Relaxed structures from a DFT study of interstitial H in amorphous In-Zn oxide (In:Zn = 2:1)

They can include metastable forms and reference structures, such as a clean host or a free molecule. Learned potentials proposed many of the starting structures, and made any amorphous part.

A periodic cell (HIn48O96Zn24, charge +1), relaxed in r2SCAN:
169
Lattice="13.0111 0 0 0 13.0111 0 0 0 13.0111" pbc="T T T"
O 4.954 6.23 0.114
In 12.134 8.12 0.112
O 8.203 6.48 0.216
In 1.932 9.659 0.25
Zn 1.657 6.374 0.34
O 7.88 2.753 0.431
O 5.605 8.978 0.365
O 4.167 3.565 0.478
In 11.923 4.06 0.631
O 11.029 1.986 0.794
In 2.07 12.834 0.846
In 2.082 3.09 0.91
O 12.75 6.051 0.93
Zn 5.981 2.995 1.142
O 2.726 7.934 1.127
O 10.698 11.186 1.244
O 6.763 11.335 1.182
O 0.08 12.624 1.307
Zn 6.617 0.21 1.442
In 6.465 7.159 1.359
O 3.145 11.137 1.38
O 9.956 4.513 1.474
Zn 5.015 10.457 1.468
O 0.337 9.424 1.562
In 9.321 9.55 1.58
O 10.784 8.064 1.679
O 2.223 5.069 1.829
O 6.377 4.868 1.876
In 9.27 2.467 1.979
In 9.526 6.469 1.953
O 2.471 1.428 2.109
In 4.251 5.339 2.093
O 0.216 3.261 2.209
O 8.314 0.627 2.54
In 12.336 1.336 2.495
Zn 9.619 12.274 2.505
O 8.05 7.923 2.586
O 5.877 1.622 2.694
Zn 0.443 5.31 2.746
Zn 1.574 8.3 2.722
In 12.402 10.972 2.671
O 5.006 7.148 2.901
O 5.053 10.42 3.409
O 9.037 10.577 3.387
Zn 3.004 11.23 3.383
In 3.967 1.906 3.453
O 11.274 12.621 3.467
O 10.636 2.255 3.652
Zn 6.568 4.609 3.742
O 8.203 3.427 3.814
O 0.781 6.959 3.848
In 7.071 10.554 3.814
O 4.554 4 3.91
O 1.049 11.728 3.9
O 9.881 6.214 4.029
O 2.557 9.374 3.995
O 12.096 9.37 4.229
O 3.683 12.951 4.291
In 7.348 1.466 4.364
In 10.192 4.143 4.431
O 12.207 4.871 4.36
In 4.577 8.572 4.373
In 11.714 7.215 4.612
Zn 8.197 7.44 4.617
O 12.913 1.406 4.666
O 2.459 2.437 4.873
O 6.766 12.285 5.04
In 0.547 3.397 5.1
O 6.85 8.835 5.089
In 10.846 0.654 5.197
O 6.982 5.879 5.177
In 1.692 0.432 5.26
Zn 10.643 9.908 5.447
In 1.014 10.202 5.351
In 1.85 6.812 5.688
O 3.915 7.191 5.798
In 4.667 11.965 5.844
O 8.861 1.13 5.881
O 6.287 2.533 5.877
In 3.793 3.815 5.939
O 9.865 8.102 5.89
O 1.855 4.812 6.184
O 10.024 11.553 6.158
O 4.615 9.951 6.251
O 2.43 11.676 6.288
O 9.568 3.856 6.522
In 7.364 4.279 6.506
O 12.689 6.961 6.523
Zn 5.664 6.608 6.623
O 1.654 8.688 6.622
In 8.133 12.234 6.694
O 12.371 10.235 6.769
O 12.493 3.45 6.923
Zn 6.387 9.359 6.919
H 10.03 4.463 7.16
O 11.179 0.68 7.287
O 1.299 0.96 7.319
O 5.119 4.836 7.257
O 3.881 2.34 7.423
Zn 12.969 8.593 7.633
O 5.507 12.812 7.552
In 12.768 5.286 7.72
In 9.448 7.153 7.694
In 3.461 8.731 7.651
O 7.702 6.023 7.804
In 5.801 1.875 7.911
O 7.356 10.646 7.929
In 11.398 11.665 7.908
In 9.379 1.968 7.971
O 5.441 8.046 8.035
In 12.625 1.845 8.235
In 2.046 12.185 8.25
O 10.734 5.625 8.305
O 7.516 3.141 8.384
O 2.644 6.822 8.524
O 8.304 0.237 8.552
Zn 2.703 2.105 8.845
Zn 3.913 5.324 8.761
O 2.581 10.234 8.996
O 0.134 12 9.118
In 6.358 12.115 9.335
O 10.883 2.424 9.385
O 9.521 8.328 9.395
Zn 8.383 9.904 9.431
In 7.156 4.945 9.549
O 12.965 8.624 9.521
O 10.287 10.967 9.499
O 2.839 0.331 9.806
O 0.931 2.363 9.754
O 0.122 5.519 9.798
O 5.846 1.134 10.003
O 3.407 3.789 10.006
Zn 5.449 7.828 9.993
O 5.349 5.877 10.067
Zn 9.337 12.483 10.227
In 1.706 7.313 10.306
Zn 11.082 9.125 10.346
In 10.98 5.559 10.397
In 0.534 10.454 10.432
Zn 3.595 10.359 10.645
O 8.792 5.648 10.668
O 7.006 8.707 10.658
O 7.771 11.401 10.682
In 1.427 4.127 10.759
O 3.693 8.414 10.877
Zn 1.078 0.773 10.981
O 5.079 11.478 11.024
O 9.111 1.003 11.326
O 6.717 3.844 11.341
In 4.283 0.468 11.379
O 12.287 0.309 11.548
In 7.218 1.776 11.538
In 10.974 1.914 11.516
O 10.884 7.355 11.548
In 8.69 7.663 11.464
In 4.557 4.716 11.701
O 2.458 5.747 11.669
O 10.685 4.04 11.839
O 2.015 11.099 11.786
O 12.008 10.11 11.859
O 0.968 8.113 12.083
In 6.843 10.311 12.208
O 2.507 1.129 12.338
O 0.59 3.385 12.482
In 8.541 4.531 12.543
Zn 4.123 7.867 12.673
O 8.69 9.38 12.677
O 5.762 0.997 12.837
Zn 11.791 11.893 12.775

A periodic cell (HIn48O96Zn24, charge +1), relaxed in HSE06:
169
Lattice="13.0111 0 0 0 13.0111 0 0 0 13.0111" pbc="T T T"
O 4.952 6.232 0.122
In 12.129 8.121 0.098
O 8.199 6.479 0.219
In 1.902 9.67 0.259
O 7.89 2.768 0.426
Zn 1.65 6.38 0.35
O 5.63 8.971 0.378
O 4.146 3.591 0.458
In 11.931 4.048 0.606
O 11.021 1.994 0.788
In 2.086 3.124 0.925
O 12.739 6.038 0.931
In 2.077 12.864 0.899
O 6.695 11.404 1.036
Zn 5.962 2.991 1.117
O 2.704 7.961 1.13
O 10.708 11.182 1.26
O 0.091 12.647 1.337
Zn 6.621 0.247 1.416
O 9.963 4.525 1.442
In 6.467 7.151 1.366
Zn 5.023 10.482 1.447
O 3.124 11.149 1.382
O 10.766 8.07 1.63
O 0.317 9.443 1.569
In 9.317 9.548 1.558
O 6.355 4.857 1.881
O 2.231 5.082 1.851
In 9.545 6.469 1.943
In 9.273 2.485 1.97
O 2.508 1.471 2.105
In 4.256 5.335 2.093
O 0.208 3.256 2.179
O 8.318 0.652 2.531
In 12.321 1.354 2.494
Zn 9.609 12.28 2.5
O 8.066 7.881 2.588
O 5.878 1.624 2.712
Zn 0.429 5.296 2.749
Zn 1.541 8.31 2.729
In 12.395 10.984 2.689
O 5.004 7.139 2.897
O 8.95 10.595 3.305
O 5.08 10.394 3.384
Zn 3.003 11.223 3.385
In 3.978 1.892 3.475
O 11.265 12.631 3.469
O 10.642 2.264 3.643
Zn 6.572 4.583 3.742
O 8.228 3.426 3.797
O 4.553 3.978 3.919
O 0.767 6.954 3.861
In 7.054 10.526 3.9
O 1.033 11.719 3.923
O 9.939 6.205 4.01
O 2.552 9.379 3.99
O 12.101 9.353 4.246
In 4.554 8.571 4.344
O 3.684 12.932 4.3
In 7.376 1.477 4.356
In 10.207 4.14 4.43
O 12.231 4.829 4.387
In 11.733 7.2 4.642
Zn 8.205 7.413 4.61
O 12.922 1.414 4.664
O 2.472 2.404 4.896
In 0.573 3.384 5.143
O 6.856 8.804 5.113
O 6.767 12.268 5.083
In 10.869 0.667 5.187
O 7.002 5.853 5.181
In 1.686 0.423 5.272
In 1.021 10.2 5.36
Zn 10.695 9.857 5.531
In 1.851 6.796 5.682
O 3.903 7.208 5.774
O 8.888 1.108 5.858
O 6.333 2.519 5.888
In 3.803 3.809 5.935
O 9.88 8.056 5.92
In 4.655 11.97 5.866
O 1.902 4.805 6.135
O 4.608 9.954 6.218
O 10.037 11.516 6.171
O 2.417 11.681 6.298
O 9.565 3.851 6.516
In 7.351 4.283 6.531
O 12.706 6.937 6.546
Zn 5.645 6.612 6.585
O 1.661 8.672 6.598
In 8.169 12.22 6.687
O 12.389 10.224 6.789
Zn 6.364 9.367 6.925
O 12.546 3.454 6.968
H 10.011 4.455 7.157
O 5.121 4.85 7.233
O 11.201 0.668 7.262
O 1.3 0.952 7.327
O 3.909 2.384 7.45
In 3.459 8.734 7.628
O 5.435 12.817 7.578
In 9.436 7.138 7.721
Zn -0.001 8.585 7.65
In 12.721 5.288 7.756
O 7.713 6.003 7.823
In 5.811 1.864 7.908
In 9.375 1.96 7.949
O 7.343 10.662 7.914
In 11.413 11.667 7.904
O 5.423 8.045 8.021
In 12.63 1.829 8.245
O 10.712 5.617 8.334
In 2.057 12.188 8.262
O 7.517 3.14 8.389
O 8.287 0.248 8.515
O 2.65 6.843 8.544
Zn 3.922 5.33 8.755
Zn 2.707 2.108 8.85
O 2.621 10.237 8.955
O 0.144 11.986 9.109
In 6.338 12.117 9.319
O 10.868 2.356 9.369
O 9.511 8.334 9.391
Zn 8.368 9.904 9.416
O 12.985 8.636 9.536
O 10.292 10.983 9.48
In 7.168 4.94 9.564
O 2.843 0.341 9.803
O 0.927 2.372 9.757
O 0.097 5.51 9.81
O 5.857 1.131 9.997
O 3.39 3.818 10.016
Zn 5.441 7.819 9.983
O 5.362 5.865 10.067
Zn 9.303 12.487 10.2
In 1.744 7.338 10.332
Zn 11.073 9.134 10.341
In 10.974 5.574 10.421
In 0.511 10.465 10.437
Zn 3.582 10.354 10.634
O 7.751 11.392 10.646
O 8.793 5.656 10.685
O 7.004 8.696 10.657
In 1.421 4.143 10.752
O 3.701 8.414 10.899
Zn 1.081 0.805 11.007
O 5.066 11.49 10.992
O 9.087 1.005 11.314
O 6.731 3.853 11.341
In 4.29 0.464 11.37
In 7.21 1.798 11.527
In 10.944 1.899 11.507
O 10.871 7.367 11.544
In 8.677 7.667 11.473
O 12.281 0.325 11.563
In 4.538 4.744 11.7
O 2.446 5.759 11.67
O 10.694 4.025 11.818
O 2.005 11.046 11.762
O 12.002 10.115 11.858
O 0.956 8.106 12.098
In 6.836 10.311 12.183
O 2.523 1.072 12.347
O 0.625 3.4 12.483
In 8.541 4.539 12.548
Zn 4.13 7.884 12.709
O 8.677 9.387 12.668
O 5.745 1.072 12.821
Zn 11.799 11.898 12.791

A periodic cell (HIn48O96Zn24, charge +1), relaxed in r2SCAN:
169
Lattice="13.0111 0 0 0 13.0111 0 0 0 13.0111" pbc="T T T"
O 4.923 6.232 0.15
O 8.234 6.496 0.212
In 12.127 8.121 0.16
Zn 1.659 6.37 0.35
In 1.932 9.629 0.268
O 7.891 2.768 0.409
O 5.621 8.936 0.413
O 4.164 3.553 0.458
In 11.925 4.057 0.633
O 11.049 1.986 0.774
In 2.053 12.792 0.767
In 2.061 3.053 0.882
O 12.748 6.048 0.954
Zn 5.993 2.948 1.072
O 6.71 11.36 1.091
O 2.762 7.926 1.189
O 10.698 11.152 1.242
In 6.503 7.127 1.3
O 0.08 12.596 1.303
Zn 6.636 0.217 1.397
O 9.949 4.518 1.421
O 3.143 11.119 1.382
Zn 5.018 10.458 1.471
O 0.338 9.403 1.587
In 9.301 9.527 1.582
O 10.769 8.053 1.723
O 2.221 5.051 1.814
O 6.38 4.895 1.863
In 9.289 2.468 1.96
In 4.252 5.219 2.02
In 9.528 6.44 1.994
O 2.46 1.376 2.063
O 0.235 3.25 2.19
O 8.315 0.613 2.486
In 12.351 1.327 2.48
Zn 9.615 12.263 2.48
O 8.014 7.882 2.609
O 5.876 1.61 2.663
In 12.385 10.953 2.681
Zn 0.45 5.297 2.761
Zn 1.56 8.281 2.755
O 5.07 7.079 3.086
In 3.958 1.854 3.399
O 5.086 10.389 3.406
O 9.011 10.57 3.365
Zn 2.955 11.257 3.361
O 11.269 12.611 3.445
O 10.663 2.254 3.621
O 8.221 3.362 3.718
Zn 6.592 4.423 3.707
O 4.57 3.965 3.838
H 5.632 6.638 3.763
O 0.802 6.94 3.885
In 7.083 10.511 3.896
O 1.014 11.72 3.919
O 2.538 9.409 3.999
O 9.877 6.168 4.058
In 7.353 1.439 4.332
O 12.102 9.341 4.256
O 3.682 12.914 4.265
O 12.218 4.853 4.362
In 10.196 4.084 4.545
In 4.5 8.712 4.518
O 12.931 1.417 4.644
In 11.723 7.164 4.631
Zn 8.208 7.403 4.651
O 2.499 2.391 4.841
In 0.598 3.401 5.093
O 6.889 5.869 5.074
O 6.752 12.269 5.055
In 1.687 0.425 5.249
In 10.858 0.661 5.16
O 6.831 8.801 5.157
In 0.984 10.196 5.373
Zn 10.657 9.864 5.494
O 8.862 1.075 5.79
O 6.281 2.568 5.827
In 1.858 6.776 5.751
O 3.932 7.216 5.823
In 3.867 3.769 5.896
O 9.85 8.073 5.902
In 4.669 12.015 5.861
O 1.966 4.768 6.077
O 10.022 11.512 6.171
O 4.613 10.005 6.319
O 2.425 11.674 6.286
O 9.469 3.805 6.473
In 7.426 4.311 6.469
O 12.708 6.923 6.549
O 1.659 8.684 6.632
Zn 5.677 6.617 6.688
In 8.156 12.271 6.703
O 12.367 10.207 6.809
O 12.547 3.441 6.916
Zn 6.39 9.38 6.983
O 11.19 0.692 7.236
O 1.319 0.972 7.303
O 5.105 4.84 7.258
O 3.906 2.316 7.402
O 5.52 12.849 7.555
In 9.409 7.156 7.723
Zn 12.973 8.56 7.661
In 3.436 8.752 7.711
In 12.584 5.257 7.758
O 7.612 6.105 7.76
In 5.838 1.916 7.895
In 9.418 2.125 7.864
O 7.368 10.692 7.942
In 11.392 11.686 7.893
O 5.413 8.089 8.079
In 12.635 1.826 8.222
In 2.054 12.205 8.242
O 7.486 3.201 8.393
O 8.335 0.353 8.511
O 10.725 5.783 8.461
O 2.643 6.842 8.542
Zn 3.9 5.329 8.744
Zn 2.715 2.115 8.815
O 2.557 10.263 9.031
O 0.134 12.04 9.102
In 6.356 12.149 9.332
O 10.913 2.406 9.367
O 9.501 8.376 9.419
Zn 8.421 9.975 9.438
In 7.138 4.982 9.532
O 10.299 11.018 9.508
O 12.98 8.641 9.552
O 0.95 2.37 9.73
O 2.849 0.339 9.801
O 0.13 5.534 9.816
O 5.854 1.161 9.994
O 3.413 3.792 9.992
Zn 5.419 7.856 10.027
O 5.33 5.909 10.071
Zn 9.329 12.568 10.163
In 1.672 7.303 10.322
Zn 11.082 9.148 10.369
In 0.529 10.502 10.426
In 10.997 5.622 10.485
In 1.431 4.131 10.741
O 8.766 5.683 10.668
O 6.971 8.744 10.68
Zn 3.582 10.398 10.676
O 7.779 11.452 10.671
O 3.662 8.449 10.915
Zn 1.081 0.795 10.956
O 5.076 11.508 11.028
O 9.124 1.033 11.338
O 6.695 3.879 11.34
In 4.296 0.516 11.366
In 7.239 1.817 11.499
In 10.997 1.924 11.492
In 8.667 7.696 11.452
O 12.309 0.311 11.555
O 10.867 7.411 11.597
In 4.553 4.722 11.679
O 2.473 5.74 11.675
O 10.688 4.049 11.831
O 1.996 11.111 11.832
O 12.034 10.117 11.867
O 0.972 8.062 12.143
In 6.832 10.338 12.193
O 2.508 1.156 12.319
O 0.577 3.389 12.457
In 8.556 4.546 12.531
Zn 4.115 7.881 12.688
O 8.67 9.398 12.681
O 5.771 1.064 12.818
Zn 11.792 11.895 12.781

A periodic cell (HIn48O96Zn24, charge +1), relaxed in HSE06:
169
Lattice="13.0111 0 0 0 13.0111 0 0 0 13.0111" pbc="T T T"
In 12.124 8.119 0.144
O 4.919 6.233 0.165
O 8.226 6.492 0.207
In 1.899 9.643 0.275
O 7.897 2.787 0.404
O 4.152 3.576 0.447
Zn 1.655 6.374 0.36
O 5.643 8.928 0.427
In 11.933 4.047 0.605
O 11.04 1.996 0.766
In 2.065 12.826 0.826
In 2.069 3.084 0.897
O 12.741 6.034 0.95
O 6.646 11.409 0.991
Zn 5.982 2.952 1.062
O 2.737 7.955 1.185
In 6.507 7.117 1.303
O 10.711 11.153 1.258
O 0.093 12.623 1.33
Zn 6.64 0.245 1.377
O 9.958 4.529 1.39
O 3.119 11.131 1.386
Zn 5.018 10.468 1.459
O 0.317 9.422 1.59
In 9.306 9.528 1.559
O 10.752 8.056 1.672
O 2.231 5.061 1.835
In 9.291 2.487 1.948
O 6.362 4.892 1.876
In 4.256 5.214 2.025
In 9.544 6.439 1.98
O 2.5 1.424 2.065
O 0.226 3.246 2.158
O 8.32 0.637 2.471
In 12.336 1.347 2.475
Zn 9.608 12.269 2.481
O 8.031 7.837 2.609
O 5.877 1.615 2.683
In 12.381 10.967 2.696
Zn 0.435 5.28 2.761
Zn 1.529 8.295 2.758
O 5.07 7.076 3.088
O 8.932 10.585 3.289
In 3.97 1.849 3.431
O 5.097 10.367 3.391
Zn 2.949 11.251 3.37
O 11.264 12.622 3.449
O 10.667 2.266 3.61
O 8.239 3.37 3.707
Zn 6.592 4.414 3.714
H 5.629 6.639 3.76
O 4.565 3.952 3.853
O 0.787 6.935 3.886
In 7.063 10.498 3.948
O 1.001 11.712 3.941
O 9.934 6.16 4.036
O 2.529 9.408 4.001
In 7.38 1.452 4.322
O 12.103 9.325 4.269
O 3.681 12.905 4.28
O 12.241 4.815 4.388
In 10.206 4.083 4.54
In 4.483 8.714 4.503
O 12.942 1.427 4.64
Zn 8.216 7.387 4.644
In 11.74 7.149 4.655
O 2.509 2.372 4.871
In 10.882 0.684 5.148
In 0.616 3.39 5.138
O 6.913 5.848 5.087
O 6.748 12.25 5.089
O 6.834 8.787 5.167
In 1.682 0.421 5.266
In 0.988 10.196 5.384
Zn 10.693 9.815 5.56
In 1.859 6.772 5.73
O 8.886 1.039 5.751
O 6.326 2.556 5.837
O 3.923 7.224 5.8
In 3.868 3.776 5.902
O 9.855 8.028 5.929
In 4.66 12.014 5.876
O 1.991 4.777 6.045
O 10.024 11.465 6.197
O 4.6 10.004 6.293
O 2.41 11.681 6.296
O 9.47 3.772 6.457
In 7.435 4.306 6.488
O 12.722 6.906 6.561
O 1.667 8.669 6.612
Zn 5.668 6.617 6.665
In 8.184 12.256 6.69
O 12.383 10.198 6.823
O 12.603 3.45 6.966
Zn 6.369 9.39 6.982
O 11.215 0.677 7.209
O 5.102 4.854 7.242
O 1.319 0.964 7.315
O 3.929 2.363 7.429
O 5.451 12.854 7.577
In 9.403 7.142 7.748
Zn 13.008 8.553 7.672
In 3.433 8.748 7.697
In 9.417 2.113 7.849
In 12.575 5.264 7.784
O 7.63 6.082 7.778
In 5.847 1.905 7.89
O 7.349 10.708 7.93
In 11.401 11.683 7.888
O 5.4 8.088 8.065
In 12.639 1.812 8.233
In 2.057 12.203 8.255
O 7.484 3.201 8.395
O 8.324 0.365 8.466
O 10.724 5.781 8.479
O 2.649 6.861 8.566
Zn 3.909 5.333 8.747
Zn 2.718 2.112 8.821
O 2.584 10.26 8.997
O 0.138 12.016 9.095
In 6.329 12.145 9.318
O 10.899 2.344 9.351
O 9.489 8.38 9.417
Zn 8.415 9.985 9.42
In 7.146 4.975 9.543
O 10.295 11.034 9.49
O 12.996 8.645 9.562
O 0.946 2.377 9.736
O 2.85 0.344 9.799
O 0.119 5.529 9.825
O 5.862 1.153 9.989
O 3.402 3.817 10.008
Zn 5.414 7.85 10.017
O 5.345 5.899 10.075
Zn 9.29 12.578 10.134
In 1.701 7.319 10.346
Zn 11.074 9.154 10.365
In 0.515 10.501 10.427
In 10.997 5.634 10.498
O 7.756 11.449 10.641
In 1.43 4.142 10.736
O 8.77 5.686 10.678
O 6.969 8.733 10.685
Zn 3.566 10.387 10.668
O 3.67 8.444 10.932
Zn 1.085 0.822 10.984
O 5.061 11.512 10.997
O 9.097 1.044 11.318
O 6.704 3.886 11.34
In 4.302 0.502 11.357
In 7.224 1.834 11.491
In 10.967 1.911 11.481
In 8.658 7.697 11.456
O 12.301 0.33 11.566
O 10.858 7.416 11.59
In 4.541 4.745 11.682
O 2.463 5.751 11.679
O 10.701 4.038 11.807
O 1.985 11.065 11.809
O 12.028 10.122 11.862
O 0.959 8.063 12.15
In 6.829 10.335 12.172
O 2.527 1.103 12.331
O 0.617 3.403 12.46
In 8.561 4.551 12.527
Zn 4.12 7.893 12.719
O 8.661 9.402 12.673
O 5.76 1.109 12.803
Zn 11.802 11.899 12.791

A periodic cell (HIn48O96Zn24, charge +1), relaxed in r2SCAN:
169
Lattice="13.0111 0 0 0 13.0111 0 0 0 13.0111" pbc="T T T"
O 4.914 6.246 0.107
O 8.174 6.539 0.224
In 12.13 8.139 0.153
Zn 1.636 6.329 0.331
O 5.568 8.995 0.333
In 1.941 9.682 0.269
O 7.864 2.802 0.425
O 4.168 3.583 0.5
In 11.91 4.083 0.626
O 11.034 2.015 0.777
In 2.06 12.843 0.822
In 2.068 3.094 0.902
O 12.734 6.073 0.959
Zn 5.989 3.002 1.124
O 6.727 11.376 1.098
O 2.796 7.977 1.246
O 10.701 11.184 1.239
O 0.08 12.629 1.312
Zn 6.632 0.24 1.401
O 9.927 4.559 1.405
In 6.427 7.18 1.352
O 3.134 11.141 1.379
Zn 5.024 10.489 1.456
O 0.335 9.447 1.569
In 9.287 9.566 1.564
O 10.749 8.087 1.697
O 2.209 5.093 1.818
O 6.364 4.96 1.899
H 3.625 7.806 1.876
In 9.272 2.508 1.967
In 9.492 6.485 1.98
O 2.448 1.428 2.098
In 4.246 5.269 2.094
O 0.217 3.287 2.191
O 8.307 0.648 2.486
In 12.335 1.364 2.481
Zn 9.602 12.295 2.475
O 7.986 7.933 2.605
O 5.868 1.632 2.671
O 4.717 7.304 2.722
In 12.374 10.996 2.691
Zn 0.425 5.3 2.773
Zn 1.369 8.375 2.841
O 9 10.605 3.349
In 3.962 1.885 3.429
O 5.063 10.397 3.389
Zn 2.983 11.236 3.382
O 11.256 12.645 3.442
O 10.648 2.284 3.621
O 8.194 3.411 3.72
Zn 6.585 4.563 3.751
O 4.567 3.992 3.876
O 0.762 6.931 3.902
In 7.065 10.53 3.864
O 1.019 11.73 3.915
O 9.854 6.19 4.039
O 2.529 9.396 3.996
O 12.126 9.352 4.242
In 7.344 1.481 4.333
O 3.68 12.929 4.261
O 12.189 4.859 4.393
In 4.542 8.608 4.418
O 12.924 1.434 4.64
In 10.162 4.107 4.552
Zn 8.193 7.412 4.642
In 11.693 7.153 4.673
O 2.489 2.414 4.856
In 0.578 3.41 5.125
O 6.829 8.808 5.114
O 6.742 12.273 5.051
In 1.687 0.441 5.237
In 10.854 0.691 5.159
O 6.95 5.879 5.159
In 0.999 10.219 5.386
Zn 10.683 9.865 5.499
O 8.857 1.078 5.777
In 1.85 6.784 5.758
O 3.921 7.194 5.797
In 4.666 11.996 5.845
O 6.285 2.568 5.854
In 3.848 3.795 5.921
O 9.879 8.072 5.911
O 1.937 4.779 6.111
O 10.03 11.511 6.163
O 4.601 9.977 6.253
O 2.423 11.691 6.278
O 9.473 3.794 6.489
In 7.434 4.306 6.513
Zn 5.673 6.61 6.642
O 12.704 6.932 6.574
O 1.65 8.69 6.631
In 8.161 12.267 6.677
O 12.368 10.208 6.816
O 12.537 3.439 6.948
Zn 6.38 9.395 6.932
O 11.181 0.7 7.232
O 1.314 0.99 7.294
O 5.106 4.848 7.271
O 3.895 2.336 7.418
O 5.46 12.847 7.563
In 9.415 7.157 7.733
Zn 12.982 8.568 7.679
In 3.445 8.761 7.67
In 12.598 5.26 7.776
O 7.633 6.103 7.808
In 5.825 1.914 7.899
In 9.414 2.119 7.872
O 7.361 10.692 7.915
In 11.385 11.695 7.886
O 5.421 8.086 8.025
In 12.631 1.814 8.241
In 2.064 12.239 8.233
O 7.486 3.193 8.421
O 8.324 0.345 8.495
O 10.731 5.781 8.471
O 2.634 6.851 8.525
Zn 2.714 2.137 8.836
Zn 3.899 5.349 8.75
O 2.562 10.291 8.987
O 0.13 12.072 9.082
In 6.353 12.16 9.312
O 10.903 2.378 9.381
O 9.51 8.389 9.421
Zn 8.409 9.975 9.418
O 10.305 11.031 9.514
In 7.138 4.987 9.55
O 13.005 8.656 9.577
O 0.945 2.384 9.743
O 2.835 0.357 9.816
O 0.131 5.559 9.834
O 5.851 1.168 9.997
O 3.414 3.802 10.008
Zn 5.458 7.857 9.951
O 5.327 5.921 10.071
Zn 9.32 12.58 10.159
In 1.675 7.328 10.318
Zn 11.075 9.177 10.38
In 0.529 10.543 10.406
In 10.989 5.639 10.495
Zn 3.583 10.426 10.627
O 7.775 11.46 10.645
In 1.431 4.149 10.742
O 8.764 5.701 10.694
O 6.972 8.76 10.654
O 3.647 8.471 10.815
Zn 1.084 0.818 10.982
O 5.078 11.518 11.016
O 9.105 1.035 11.349
In 4.293 0.518 11.37
O 6.683 3.891 11.35
In 7.223 1.831 11.515
In 10.978 1.929 11.502
In 8.654 7.715 11.463
O 12.309 0.326 11.562
O 10.869 7.433 11.599
In 4.559 4.718 11.691
O 2.477 5.766 11.662
O 10.685 4.059 11.829
O 2.012 11.115 11.798
O 12.062 10.125 11.872
O 1.04 8.05 12.221
In 6.822 10.368 12.171
O 2.513 1.167 12.341
O 0.591 3.431 12.474
Zn 4.197 7.859 12.502
In 8.531 4.584 12.552
O 8.669 9.439 12.657
O 5.761 1.061 12.821
Zn 11.798 11.913 12.785
